Relaxed structures from a DFT study of these cases:
- Sn on Ga's site with added H near the interface of amorphous HfO2 on amorphous InGa3Zn2O8
- Sn on Ga's site near the interface of amorphous HfO2 on amorphous InGa3Zn2O8

They can include metastable forms and reference structures, such as a clean host or a free molecule. Learned potentials proposed many of the starting structures, and made any amorphous part.

A periodic cell (Ga29HHf40In10O160SnZn20, charge +2), relaxed in HSE06:
261
Lattice="11 0 0 0 11 0 0 0 25.96" pbc="T T T"
O 6.353 8.369 -0.001
Ga 0.886 4.927 0.159
O 0.614 1.429 0.471
Ga 1.832 9.374 0.565
O 4.407 10.945 0.641
O 4.535 5.756 0.748
O 0.604 8.029 0.792
Zn 4.828 1.861 0.942
O 10.286 5.873 0.94
O 3.469 8.468 0.911
In 9.697 2.433 1.048
O 7.724 9.947 1.344
O 1.846 5.582 1.648
O 7.23 5.846 1.714
Zn 7.305 0.83 1.771
Zn 7.123 7.95 1.793
In 9.779 9.827 1.892
O 0.996 10.364 1.934
Zn 5.721 4.576 2.041
O 3.191 1.958 2.087
O 6.226 2.617 2.141
Ga 4.553 9.77 2.104
Ga 1.405 1.315 2.189
Zn 2.68 3.838 2.328
Ga 0.487 6.799 2.281
In 3.468 6.802 2.433
O 9.097 7.781 2.369
O 9.353 0.884 2.5
O 8.925 3.684 2.522
O 0.832 3.128 2.61
Ga 8.941 5.557 2.552
O 5.279 8.079 2.833
O 5.801 0.048 3.03
O 1.686 7.869 3.195
O 4.131 4.766 3.301
O 3.344 10.187 3.432
Zn 7.545 2.919 3.607
O 10.626 5.758 3.565
Zn 4.083 1.038 3.657
Ga 1.508 9.698 3.701
O 1.153 0.725 4.072
Ga 0.329 4.128 4.093
O 10.248 9.646 4.054
O 8.191 6.005 4.305
In 10.053 0.794 4.541
In 9.038 7.913 4.512
Ga 6.725 10.607 4.534
O 3.616 6.884 4.686
Ga 5.494 7.81 4.696
O 7.101 8.842 4.714
O 8.003 0.897 5.026
O 10.333 2.915 5.089
O 6.629 3.565 5.11
Ga 3.612 5.016 5.095
O 3.66 2.039 5.191
O 1.792 4.645 5.177
Ga 7.27 5.174 5.627
O 1.623 9.358 5.555
O 5.885 6.36 5.74
Ga 2.744 7.993 5.866
O 5.815 0.17 6.036
In 1.926 1.227 5.975
Zn 5.105 2.827 6.148
O 4.524 8.629 6.279
O 9.751 7.769 6.457
O 10.731 0.293 6.591
Zn 10.95 9.285 6.551
Ga 7.425 1.014 6.832
O 4.103 4.475 6.833
Ga 10.444 3.166 6.907
Zn 1.553 5.183 7.101
Ga 4.641 10.278 7.105
O 1.16 2.585 7.343
O 10.663 4.927 7.312
O 8.037 5.136 7.325
O 2.021 7.152 7.304
O 2.969 0.019 7.367
Zn 5.463 7.14 7.433
O 6.3 2.262 7.592
Ga 9.475 6.327 7.561
O 9.055 2.192 7.673
O 8.188 10.637 7.882
Ga 9.84 0.442 8.281
O 7.034 7.6 8.412
O 0.216 9.736 8.612
In 7.653 3.541 8.725
O 5.615 10.312 8.67
Ga 4.19 4.545 8.774
Ga 2.034 10.25 8.793
O 4.388 6.516 8.969
Ga 7.307 9.31 8.972
Zn 1.904 2.292 9.073
O 2.224 5.207 9.067
Ga 2.609 7.192 9.076
Zn 5.423 1.378 9.185
O 3.313 9.008 9.232
O 3.845 2.738 9.273
O 9.937 6.861 9.284
O 5.974 4.563 9.598
Ga 10.521 8.585 9.935
O 1.984 0.578 9.999
O 9.783 0.83 10.119
O 7.086 1.94 10.101
In 6.218 6.601 10.218
O 8.767 9.221 10.256
O 0.598 2.995 10.429
O 1.263 7.726 10.375
Ga 4.636 9.779 10.41
O 8.686 4.121 10.572
Ga 1.417 4.609 10.635
O 6.211 8.8 10.697
Ga 9.403 5.827 10.754
O 4.843 0.519 10.888
Zn 0.494 0.539 11.131
Ga 8.171 0.813 11.051
O 7.987 6.77 11.35
O 3.023 4.18 11.405
In 3.852 2.214 11.478
Zn 6.9 3.389 11.568
O 0.044 5.423 11.568
O 0.113 9.611 11.783
Ga 7.757 8.695 11.861
In 10.099 3.019 11.971
O 3.682 9.046 12.01
O 5.228 6.508 12.098
H 4.206 8.237 12.194
O 7.712 10.586 12.349
Sn 1.366 8.124 12.366
O 8.149 2.067 12.521
Ga 4.124 5.118 12.471
O 5.249 3.494 12.582
O 2.924 1.026 12.891
O 10.974 1.282 12.868
O 2.358 6.457 12.887
O 1.22 3.592 13.443
O 10.783 7.398 13.385
Zn 10.287 10.433 13.423
O 9.623 4.305 13.533
O 7.73 8.084 13.597
Zn 3.429 10.277 13.578
Hf 0.357 5.411 13.744
Zn 6.39 6.682 13.736
Hf 7.42 0.796 14.123
Hf 1.641 1.847 14.174
O 2.169 8.726 14.18
O 4.146 5.258 14.33
Zn 9.254 7.581 14.687
O 6.898 4.893 14.77
Hf 3.218 7.006 14.81
O 8.891 10.685 14.835
O 5.755 1.847 14.876
O 5.096 7.759 14.909
O 0.422 10.724 15.003
Hf 5.106 3.717 15.141
O 6.118 10.456 15.185
O 8.572 2.189 15.269
O 1.659 5.741 15.313
Hf 8.673 4.235 15.367
O 10.06 5.822 15.443
O 3.073 10.875 15.407
O 3.177 2.81 15.469
O 0.679 1.976 15.944
Hf 9.975 0.907 16.126
Hf 1.485 9.515 16.209
Hf 4.751 0.576 16.302
O 8.027 7.721 16.29
Hf 6.253 8.743 16.336
O 2.698 7.803 16.624
O 10.9 8.077 16.65
O 0.036 4.069 17.026
Hf 0.559 6.1 16.959
O 5.455 4.042 17.06
Hf 1.916 3.036 17.206
O 8.353 4.513 17.338
O 4.819 9.803 17.443
O 10.178 10.432 17.539
O 5.489 7.27 17.618
O 6.077 1.225 17.707
Hf 9.127 8.56 17.841
O 3.564 1.86 17.889
O 9.524 1.884 17.899
O 7.447 9.714 17.94
O 2.193 10.18 17.901
O 2.177 4.942 17.972
Hf 6.83 5.738 17.979
Hf 3.667 8.19 18.439
O 1.095 1.835 18.67
Hf 5.327 2.859 18.828
Hf 10.057 3.711 18.783
O 10.73 5.858 18.84
O 8.181 6.954 18.83
O 1.696 7.676 19.087
Hf 10.218 0.54 19.276
Hf 6.616 0.094 19.354
Hf 2.738 0.55 19.368
O 6.049 4.812 19.482
O 10.122 8.461 19.606
O 3.836 6.502 19.652
O 7.008 2.183 19.853
Hf 1.793 5.747 19.871
O 4.733 1.002 20.014
O 8.743 4.571 20.016
O 3.544 9.53 20.029
O 0.87 10.797 20.202
O 8.514 10.87 20.166
O 0.685 4.022 20.26
O 4.212 3.467 20.43
Hf 9.475 6.479 20.444
O 9.913 2.186 20.482
Hf 0.892 8.81 20.603
O 6.277 9.832 20.986
O 2.405 1.677 21.162
Hf 4.718 5.359 21.18
Hf 7.713 3.36 21.349
O 0.4 6.816 21.305
O 8.185 7.704 21.423
Hf 0.622 2.451 21.53
O 2.654 5.617 21.712
Hf 4.459 9.1 21.857
Hf 8.198 9.657 21.874
Hf 4.264 2.058 22.018
O 6.614 4.934 21.993
O 5.349 7.222 22.003
O 10.344 9.532 21.991
O 2.365 8.463 22.081
O 9.092 5.511 22.335
O 4.261 0.006 22.529
O 6.279 2.213 22.506
O 4.236 4.008 22.899
Hf 7.253 6.678 22.933
O 8.735 2.825 23.007
Hf 1.694 6.806 23.066
O 0.531 3.541 23.173
O 0.457 1.008 23.262
O 7.271 8.72 23.525
O 8.732 10.786 23.541
Hf 10.732 10.219 23.803
Hf 9.664 4.428 23.928
O 0.407 8.259 23.981
O 4.301 8.95 24.022
O 3.203 1.754 24.065
Hf 7.139 2.205 24.41
O 3.161 6.375 24.389
O 0.354 5.838 24.49
O 5.838 5.977 24.488
O 8.602 6.461 24.626
Hf 3.963 10.89 24.561
O 6.11 0.329 24.652
Hf 1.3 2.214 24.706
Hf 4.176 4.502 24.786
O 1.932 10.377 25.002
O 8.084 3.894 25.146
Hf 7.532 9.982 25.177
O 5.458 3.028 25.394
Hf 10.241 7.402 25.386
Hf 4.676 7.485 25.362
O 2.372 3.858 25.545
O 9.64 9.419 25.535
O 10.716 3.538 25.561
Zn 7.27 5.5 25.805
O 8.21 1.249 25.912

A periodic cell (Ga29HHf40In10O160SnZn20), relaxed in HSE06:
261
Lattice="11 0 0 0 11 0 0 0 25.96" pbc="T T T"
O 6.266 8.388 0.01
Ga 0.853 4.841 0.182
O 0.628 1.336 0.389
Ga 1.79 9.349 0.554
O 4.497 5.743 0.741
O 4.261 10.988 0.662
O 0.496 8.065 0.834
O 10.257 5.83 0.944
O 3.426 8.455 0.911
Zn 4.75 1.887 0.995
In 9.738 2.439 1.098
O 7.694 9.965 1.3
Zn 7.277 0.853 1.679
O 1.811 5.508 1.667
O 7.17 5.846 1.703
Zn 7.065 7.959 1.773
In 9.767 9.807 1.817
O 1.023 10.365 1.935
Ga 1.39 1.29 2.134
O 6.211 2.613 2.134
Zn 5.693 4.571 2.081
Ga 4.479 9.771 2.086
O 3.14 2.022 2.189
Ga 0.492 6.767 2.262
O 9.006 7.78 2.334
O 0.579 3.029 2.387
O 9.339 0.854 2.455
O 8.888 3.717 2.55
Ga 8.88 5.602 2.529
In 3.446 6.761 2.453
Zn 2.604 3.84 2.696
O 5.204 8.075 2.847
O 5.747 0.05 2.957
O 1.695 7.849 3.144
O 4.211 4.899 3.367
O 10.575 5.79 3.546
O 3.323 10.158 3.47
Zn 7.538 2.852 3.617
Zn 4.02 1 3.712
Ga 1.485 9.66 3.708
Ga 0.145 4.067 3.882
O 10.27 9.641 3.963
O 1.152 0.753 4.062
O 8.166 6.048 4.289
Ga 6.729 10.653 4.432
In 10.066 0.793 4.478
In 9.027 7.957 4.473
O 1.876 4.272 4.563
Ga 5.434 7.884 4.69
O 7.078 8.892 4.665
O 3.447 6.892 4.849
O 7.996 0.981 4.896
O 10.229 2.955 5.02
O 6.572 3.557 5.081
Ga 3.44 5.054 5.15
O 3.647 1.935 5.295
Ga 7.184 5.185 5.532
O 1.587 9.326 5.563
O 5.866 6.433 5.685
O 5.834 0.259 5.918
In 1.862 1.227 6.021
Ga 2.731 8.036 6.066
Zn 5.031 2.901 6.162
O 4.542 8.697 6.291
O 9.7 7.907 6.429
O 10.77 0.334 6.521
Ga 7.415 1.123 6.716
Zn 10.984 9.33 6.652
Ga 10.417 3.398 6.786
O 4.055 4.535 6.824
Ga 4.703 10.39 7.045
O 10.506 5.147 7.245
O 1.007 2.62 7.32
O 7.906 5.178 7.252
Zn 5.609 7.216 7.385
O 2.994 10.988 7.394
O 6.292 2.321 7.561
O 9.05 2.338 7.552
Ga 9.066 6.612 7.573
O 2.02 7.428 7.642
O 8.273 10.776 7.714
Ga 9.874 0.652 8.159
Zn 0.883 5.908 8.23
O 7.349 7.649 8.178
O 5.751 10.403 8.526
O 0.379 9.845 8.626
In 7.655 3.61 8.674
Ga 4.19 4.665 8.76
Ga 7.377 9.427 8.773
O 4.516 6.662 8.873
Ga 2.188 10.343 8.927
Zn 1.746 2.655 9.018
Zn 5.483 1.468 9.145
O 3.742 2.872 9.134
O 10.126 6.896 9.149
Ga 2.814 7.391 9.362
O 5.992 4.659 9.54
O 2.336 5.474 9.549
O 3.421 9.162 9.642
Ga 10.602 8.699 9.896
O 1.929 0.786 9.996
O 9.879 1.022 9.99
O 8.85 9.368 10.008
O 7.144 2.071 10.101
In 6.307 6.662 10.171
O 8.857 4.173 10.439
O 1.218 7.807 10.434
O 6.385 8.84 10.448
O 4.792 0.664 10.719
O 1.086 3.186 10.744
Ga 9.549 5.877 10.652
Ga 4.835 9.85 10.759
Ga 8.298 0.951 10.985
Zn 0.423 0.441 11.105
O 8.151 6.896 11.121
In 3.347 2.024 11.164
Ga 1.836 4.835 11.364
Zn 7.272 3.486 11.584
O 3.543 4.073 11.625
Ga 7.944 8.846 11.624
O 10.985 5.402 11.683
O 10.795 9.622 11.74
O 5.148 6.691 11.903
In 10.314 3.15 12.035
H 2.318 9.65 12.081
O 7.69 10.712 12.191
Sn 1.318 8.273 12.43
O 8.433 2.103 12.479
Ga 4.733 5.071 12.521
O 4.715 9.454 12.526
O 0.118 1.304 12.843
O 2.175 6.406 12.797
O 2.997 1.094 12.976
O 6.204 4.08 12.977
O 1.35 3.819 13.295
Zn 5.788 8.026 13.259
O 7.693 8.265 13.329
O 10.719 7.519 13.464
Zn 10.345 10.476 13.451
Zn 3.526 10.292 13.668
O 9.776 4.218 13.792
Hf 0.29 5.583 13.856
Hf 7.431 0.797 14.095
Hf 1.701 2.072 14.078
O 2.201 8.552 14.336
O 4.304 5.218 14.362
Zn 8.996 7.56 14.543
O 5.792 2.012 14.737
O 8.908 10.679 14.752
Hf 3.257 6.901 14.851
O 5.01 7.895 15.036
Hf 5.717 3.993 15.062
O 0.452 10.607 15.079
O 8.558 2.14 15.31
O 6.143 10.609 15.305
O 1.681 5.651 15.362
O 3.146 2.558 15.51
O 3.27 10.667 15.548
O 7.313 5.042 15.585
O 10.097 5.963 15.586
O 0.572 2.052 15.762
Hf 9.127 4.113 15.775
Hf 9.997 0.818 16.104
Hf 4.642 0.991 16.137
O 8.008 7.918 16.164
Hf 1.582 9.411 16.197
Hf 6.211 8.857 16.486
O 2.741 7.592 16.719
O 0.031 8.062 16.777
O 10.968 4.061 17.004
O 5.433 3.936 17.061
Hf 0.695 6.149 17.078
Hf 1.876 2.96 17.168
O 10.137 10.359 17.519
O 5.978 1.19 17.641
O 5.531 7.171 17.601
O 8.471 4.262 17.7
Hf 6.857 5.587 17.834
Hf 9.17 8.47 17.778
O 3.524 1.843 17.892
O 9.567 1.806 17.876
O 2.232 10.038 17.938
O 2.174 4.804 18.021
O 4.982 9.693 17.967
O 7.525 9.675 17.951
Hf 3.71 8.073 18.501
O 1.087 1.755 18.578
O 8.26 6.817 18.692
Hf 5.297 2.812 18.829
Hf 10.078 3.625 18.887
O 10.771 5.734 18.902
O 1.686 7.51 19.073
Hf 6.427 10.918 19.247
Hf 10.092 0.402 19.262
Hf 2.692 0.471 19.332
O 6.118 4.716 19.456
O 10.144 8.406 19.585
O 3.853 6.399 19.679
O 6.932 2.071 19.821
Hf 1.792 5.61 19.938
O 4.643 0.925 20.005
O 3.3 9.408 20.146
O 8.385 10.794 20.142
O 0.793 10.76 20.18
O 0.741 3.883 20.324
O 8.879 4.497 20.262
O 9.894 2.066 20.448
O 4.196 3.426 20.445
Hf 9.47 6.476 20.454
Hf 0.969 8.755 20.559
O 6.16 9.74 20.957
O 2.374 1.581 21.15
Hf 4.736 5.303 21.206
Hf 7.601 3.268 21.286
O 0.407 6.757 21.295
O 8.075 7.671 21.338
Hf 0.575 2.278 21.53
O 2.663 5.581 21.763
Hf 8.122 9.615 21.819
Hf 4.393 9.042 21.898
Hf 4.214 1.995 22.011
O 6.631 4.901 22.002
O 5.293 7.169 22.02
O 10.288 9.464 21.955
O 2.287 8.42 22.176
O 6.225 2.146 22.515
O 9.122 5.695 22.486
O 4.248 10.96 22.547
O 8.697 2.794 22.923
O 4.233 3.955 22.912
Hf 7.229 6.675 22.953
O 0.48 3.459 23.129
Hf 1.626 6.751 23.089
O 0.426 0.929 23.241
O 7.161 8.715 23.475
O 8.678 10.732 23.504
Hf 9.665 4.344 23.849
Hf 10.675 10.142 23.762
O 3.161 1.703 24.034
O 0.33 8.192 23.985
O 4.26 8.918 24.036
Hf 7.092 2.212 24.41
O 3.095 6.347 24.421
O 0.295 5.778 24.513
O 5.776 5.959 24.475
Hf 3.916 10.856 24.571
O 6.076 0.313 24.713
Hf 1.266 2.171 24.673
O 8.442 6.647 24.74
Hf 4.131 4.478 24.79
O 8.019 3.955 25.015
O 1.905 10.29 24.96
Hf 7.489 9.937 25.136
O 5.413 3.008 25.413
Hf 10.18 7.346 25.398
Hf 4.619 7.447 25.37
O 10.664 3.487 25.527
O 2.319 3.817 25.476
O 9.601 9.41 25.515
Zn 7.212 5.498 25.799
O 8.216 1.326 25.888

A periodic cell (Ga29HHf40In10O160SnZn20), relaxed in HSE06:
261
Lattice="11 0 0 0 11 0 0 0 25.96" pbc="T T T"
O 6.268 8.386 -0.001
Ga 0.846 4.843 0.186
O 0.615 1.34 0.385
Ga 1.78 9.347 0.553
O 4.487 5.745 0.745
O 4.265 10.995 0.666
O 0.506 8.047 0.827
O 10.241 5.828 0.947
O 3.418 8.46 0.915
Zn 4.737 1.897 0.993
In 9.721 2.448 1.092
O 7.669 9.977 1.296
Zn 7.256 0.86 1.679
O 1.798 5.514 1.674
O 7.161 5.848 1.693
Zn 7.054 7.962 1.763
In 9.743 9.821 1.814
O 0.995 10.366 1.924
Ga 1.368 1.3 2.129
O 6.194 2.617 2.132
Zn 5.68 4.578 2.077
Ga 4.471 9.78 2.091
O 3.121 2.028 2.185
Ga 0.473 6.77 2.267
O 8.994 7.792 2.325
O 0.561 3.042 2.383
O 9.316 0.863 2.452
O 8.863 3.715 2.549
Ga 8.863 5.596 2.525
In 3.429 6.771 2.45
Zn 2.59 3.847 2.694
O 5.198 8.087 2.838
O 5.725 0.06 2.982
O 1.665 7.858 3.157
O 4.197 4.902 3.365
O 10.551 5.792 3.549
O 3.297 10.163 3.459
Zn 7.516 2.847 3.62
Zn 3.992 1.007 3.708
Ga 1.456 9.677 3.693
Ga 0.131 4.072 3.885
O 1.123 0.767 4.048
O 10.242 9.651 3.966
O 8.134 6.053 4.278
In 10.032 0.804 4.471
In 8.994 7.963 4.46
Ga 6.694 10.671 4.467
O 1.862 4.282 4.562
Ga 5.414 7.902 4.683
O 7.054 8.908 4.678
O 3.44 6.914 4.816
O 7.958 1.01 4.895
O 10.204 2.96 5.016
O 6.536 3.559 5.076
Ga 3.423 5.076 5.142
O 3.625 1.917 5.307
Ga 7.148 5.188 5.517
O 1.571 9.375 5.554
O 5.833 6.44 5.669
O 5.823 0.258 5.977
In 1.823 1.228 6.014
Ga 2.702 8.059 6.016
Zn 4.993 2.917 6.163
O 4.506 8.723 6.283
O 9.673 7.903 6.412
O 10.723 0.346 6.502
Zn 10.944 9.34 6.608
Ga 7.409 1.175 6.728
Ga 10.373 3.383 6.788
O 4.025 4.559 6.821
Ga 4.646 10.411 7.066
O 10.466 5.133 7.244
O 7.87 5.173 7.236
O 0.969 2.616 7.32
O 2.947 0.029 7.429
Zn 5.563 7.21 7.368
Ga 9.03 6.605 7.549
O 6.254 2.348 7.572
O 9.005 2.324 7.554
O 1.984 7.404 7.562
O 8.222 10.782 7.695
O 7.308 7.64 8.144
Ga 9.85 0.602 8.18
Zn 0.841 5.91 8.221
O 0.289 9.884 8.59
O 5.675 10.344 8.585
In 7.628 3.634 8.683
Ga 7.359 9.409 8.719
Ga 4.114 4.688 8.761
O 4.487 6.718 8.879
Ga 2.086 10.391 8.941
Zn 1.662 2.656 9.031
O 3.684 2.874 9.123
O 10.061 6.894 9.128
Zn 5.388 1.655 9.186
Ga 2.766 7.418 9.275
O 5.929 4.684 9.516
O 2.336 5.472 9.502
O 3.349 9.202 9.604
Ga 10.551 8.697 9.87
O 8.794 9.378 9.934
O 9.835 1.026 10.001
O 1.802 0.782 10.063
O 7.1 2.11 10.121
In 6.264 6.667 10.173
O 1.183 7.796 10.292
O 8.832 4.186 10.433
O 6.367 8.819 10.458
Ga 4.884 9.937 10.46
Ga 9.515 5.89 10.644
O 4.74 0.712 10.714
O 1.109 3.25 10.757
Ga 8.259 0.965 10.983
O 8.109 6.906 11.116
In 3.236 2.036 11.168
Zn 0.295 0.371 11.252
Ga 1.85 4.904 11.371
Zn 7.285 3.496 11.613
O 3.559 4.094 11.594
Ga 7.974 8.869 11.581
O 10.958 5.458 11.671
O 10.631 9.553 11.675
O 5.134 6.751 11.966
In 10.334 3.177 12.057
H 4.16 8.508 12.168
O 7.593 10.712 12.16
Sn 1.493 8.405 12.284
O 4.587 9.356 12.368
O 8.431 2.097 12.483
Ga 4.701 5.094 12.539
O 2.166 6.388 12.734
O 0.181 1.417 12.86
O 3.03 1.085 12.993
O 6.218 4.157 12.966
O 1.372 3.89 13.314
Zn 5.965 7.938 13.338
O 7.824 8.281 13.327
O 10.755 7.661 13.551
Zn 3.346 10.252 13.64
Zn 10.274 9.651 13.683
O 9.787 4.295 13.77
Hf 0.323 5.681 13.814
Hf 1.716 2.119 14.049
Hf 7.49 0.777 14.073
O 4.327 5.212 14.382
O 2.374 8.536 14.467
Zn 8.909 7.316 14.613
O 5.864 2.02 14.708
O 8.925 10.616 14.734
Hf 3.322 6.887 14.965
O 5.106 7.887 15.03
Hf 5.758 3.99 15.051
O 0.451 10.476 15.061
O 8.643 2.109 15.269
O 1.688 5.686 15.345
O 6.155 10.599 15.283
O 3.215 2.595 15.503
O 7.368 5.035 15.549
O 10.107 5.963 15.591
O 3.287 10.702 15.551
O 0.664 1.974 15.763
Hf 9.179 4.074 15.759
Hf 10.061 0.756 16.038
Hf 4.671 1.015 16.098
O 8.004 7.88 16.204
Hf 1.639 9.381 16.222
Hf 6.24 8.879 16.526
O 2.784 7.531 16.81
O 0.073 8.038 16.811
O 0.005 4.037 16.968
O 5.487 3.941 17.055
Hf 0.718 6.123 17.078
Hf 1.926 2.943 17.16
O 10.18 10.338 17.502
O 5.993 1.179 17.628
O 5.555 7.163 17.607
O 8.508 4.257 17.679
O 9.625 1.792 17.826
Hf 6.891 5.586 17.835
Hf 9.211 8.457 17.788
O 3.559 1.84 17.887
O 7.576 9.689 17.945
O 2.193 4.793 18.02
O 5.034 9.673 18.023
O 2.305 10.015 17.959
O 1.129 1.75 18.582
Hf 3.745 8.068 18.557
O 8.287 6.809 18.707
Hf 5.326 2.808 18.82
Hf 10.107 3.61 18.869
O 10.794 5.719 18.897
O 1.718 7.516 19.13
Hf 10.119 0.403 19.23
Hf 2.722 0.469 19.334
Hf 6.457 10.922 19.25
O 6.164 4.702 19.457
O 10.162 8.396 19.597
O 3.879 6.37 19.684
O 6.961 2.065 19.808
Hf 1.811 5.605 19.947
O 4.669 0.931 20.009
O 8.419 10.793 20.137
O 3.331 9.412 20.183
O 0.813 10.756 20.168
O 0.763 3.875 20.324
O 8.909 4.483 20.254
O 9.919 2.061 20.42
O 4.224 3.426 20.44
Hf 9.487 6.465 20.461
Hf 0.981 8.759 20.587
O 6.186 9.75 20.963
O 2.392 1.576 21.154
Hf 4.747 5.295 21.22
Hf 7.611 3.277 21.272
O 0.415 6.744 21.309
O 8.099 7.672 21.345
Hf 0.588 2.268 21.522
O 2.677 5.583 21.772
Hf 8.146 9.62 21.816
Hf 4.421 9.051 21.918
Hf 4.229 1.995 22.009
O 6.643 4.903 22.007
O 5.306 7.171 22.019
O 10.312 9.467 21.965
O 2.297 8.42 22.198
O 6.238 2.148 22.505
O 9.125 5.691 22.488
O 4.266 10.969 22.559
O 8.707 2.79 22.907
O 4.24 3.95 22.914
Hf 7.235 6.683 22.953
O 0.489 3.455 23.123
Hf 1.628 6.75 23.096
O 0.434 0.929 23.239
O 7.155 8.727 23.464
O 8.691 10.73 23.509
Hf 9.676 4.333 23.836
Hf 10.688 10.145 23.776
O 3.164 1.707 24.044
O 0.33 8.191 23.993
O 4.259 8.923 24.049
Hf 7.093 2.217 24.404
O 3.096 6.345 24.426
O 0.291 5.777 24.517
O 5.771 5.958 24.476
Hf 3.916 10.861 24.579
O 6.077 0.319 24.712
Hf 1.267 2.174 24.672
O 8.431 6.668 24.74
Hf 4.13 4.479 24.791
O 8.025 3.958 25.002
O 1.899 10.295 24.963
Hf 7.487 9.941 25.13
O 5.416 3.013 25.412
Hf 10.175 7.346 25.401
Hf 4.617 7.445 25.375
O 10.662 3.489 25.524
O 2.317 3.821 25.483
O 9.602 9.414 25.529
Zn 7.215 5.497 25.789
O 8.21 1.334 25.885
